Relaxed crystal structures

Cs2HgTe2 (I4/mmm), relaxed in r2SCAN+rVV10:
{"group": "I4/mmm", "cell": {"a": 5.493, "c": 18.121}, "sites": [["Cs", "4e", 0, 0, 0.3516], ["Hg", "2a", 0, 0, 0], ["Te", "4e", 0, 0, 0.1437]]}
